Relaxed structures from a DFT study of interstitial H in amorphous Ga-Zn oxide (Ga:Zn = 1:5)

They can include metastable forms and reference structures, such as a clean host or a free molecule. Learned potentials proposed many of the starting structures, and made any amorphous part.

A periodic cell (Ga12HO78Zn60, charge -1), relaxed in HSE06:
151
Lattice="12.4148 0 0 0 12.4148 0 0 0 12.4148" pbc="T T T"
Ga 0.317 11.466 0.18
Zn 11.082 8.3 0.271
Zn 9.118 5.943 0.762
Zn 10.64 1.404 0.914
O 3.717 0.31 0.962
O 1.702 4.79 0.966
Zn 5.596 0.287 1.102
O 9.47 7.738 1.124
O 11.045 5.052 1.31
O 4.68 5.184 1.274
O 0.253 7.927 1.257
Zn 7.481 9.652 1.33
O 5.966 8.3 1.448
O 9.684 12.189 1.539
Zn 6.792 3.375 1.665
O 7.605 5.162 1.722
Zn 0.499 6.151 1.731
Zn 6.052 6.439 2.002
O 0.696 11.244 1.995
O 6.744 1.569 2.133
O 6.363 11.133 2.059
Ga 3.091 5.021 2.179
Zn 2.825 11.782 2.323
Zn 0.506 9.333 2.488
O 11.384 2.127 2.639
Zn 7.866 12.304 2.559
Ga 11.252 3.988 2.828
Zn 9.433 8.251 2.93
Zn 5.267 9.777 2.909
Zn 0.295 0.615 3.006
O 2.432 6.534 2.965
O 8.588 10.083 3.098
O 3.455 10.233 3.235
Zn 10.32 11.091 3.172
O 2.114 0.859 3.432
O 3.653 3.796 3.461
O 11.039 9.294 3.479
O 0.271 4.869 3.559
Zn 8.302 4.921 3.585
O 5.304 6.162 3.906
O 6.781 3.774 3.997
O 9.886 3.919 4.041
O 8.513 6.834 3.975
Zn 6.723 1.816 4.14
Ga 3.164 2.104 4.17
O 8.399 0.772 4.276
Zn 10.189 1.543 4.26
O 1.004 8.649 4.306
O 11.412 12.274 4.295
Zn 0.919 6.651 4.391
Ga 5.15 4.357 4.521
Zn 3.582 6.891 4.468
O 6.211 9.044 4.51
O 4.847 1.678 4.698
Zn 6.738 7.199 4.779
Zn 2.547 9.722 4.796
Zn 7.929 9.928 4.903
Ga 11.747 8.877 5.114
Zn 0.895 4.11 5.218
O 11.542 7.072 5.417
O 2.175 2.746 5.612
Zn 9.567 6.981 5.591
O 2.191 5.808 5.747
O 3.543 8.289 5.79
Zn 0.082 11.725 5.84
Zn 10.38 3.915 5.979
Zn 5.108 9.327 6.056
O 10.14 2.04 6.225
O 8.999 8.728 6.227
O 4.761 4.444 6.306
O 1.719 10.645 6.321
Zn 8.461 0.721 6.372
O 7.972 11.164 6.387
Zn 5.091 1.024 6.475
O 11.571 10.025 6.531
O 5.043 11.326 6.46
O 6.89 6.614 6.61
O 12.165 4.225 6.749
Zn 2.943 4.24 6.786
O 9.671 5.487 6.808
O 6.856 1.698 6.862
O 0.306 0.687 7.139
Zn 11.872 6.145 7.13
Zn 2.638 7.177 7.167
Zn 3.219 11.364 7.235
Zn 9.727 10.357 7.26
Zn 1.83 1.787 7.353
Zn 8.038 5.284 7.538
Ga 6.536 11.048 7.528
O 3.498 0.827 7.624
Ga 11.093 1.281 7.647
Zn 5.393 5.779 7.565
Zn 7.747 8.117 7.602
O 6.142 9.218 7.747
Zn 0.776 9.511 7.678
O 0.853 7.493 7.822
O 9.825 12.388 7.818
O 2.039 3.555 8.364
O 4.11 6.923 8.441
Zn 6.736 2.739 8.453
O 6.721 4.758 8.729
Zn 0.057 3.96 8.806
O 3.309 10.111 8.818
O 11.58 5.786 9.078
O 6.886 11.849 9.085
O 11.459 2.215 9.228
Zn 4.833 8.774 9.22
O 9.484 9.971 9.229
O 8.276 7.384 9.346
Zn 4.18 0.56 9.447
H 3.659 10.804 9.426
Zn 8.761 11.887 9.403
O 5.133 2.293 9.566
O 0.511 9.292 9.602
Zn 3.332 3.026 9.736
Ga 0.256 7.286 9.685
O 8.074 2.407 9.914
Zn 9.947 6.481 9.954
Zn 7.172 6.044 10.22
Zn 11.111 9.712 10.223
Zn 3.539 6.578 10.273
Zn 9.897 1.826 10.365
Zn 8.055 9.156 10.377
O 2.408 1.451 10.456
O 6.133 9.373 10.629
O 1.576 6.438 10.651
Zn 2.172 9.516 10.652
Zn 5.758 11.335 10.684
Zn 0.57 1.727 10.822
O 11.16 7.754 10.79
O 9.782 0.003 10.909
Zn 6.426 1.716 10.945
O 0.365 3.768 11.007
O 3.488 4.547 11.008
O 3.649 8.378 10.993
O 5.597 6.353 11.229
O 8.875 5.456 11.265
Zn 8.241 3.659 11.394
Ga 1.724 4.861 11.566
Zn 3.188 12.397 11.604
O 1.788 11.053 11.657
O 6.619 0.138 11.888
Ga 5.081 4.75 11.965
O 6.37 3.458 12.094
Zn 11.276 4.058 12.114
Zn 5.279 8.287 12.05
O 8.445 9.947 12.13
O 9.884 2.771 12.155
O 11.273 10.349 12.165
Ga 9.607 11.301 12.307
O 12.251 0.815 12.359
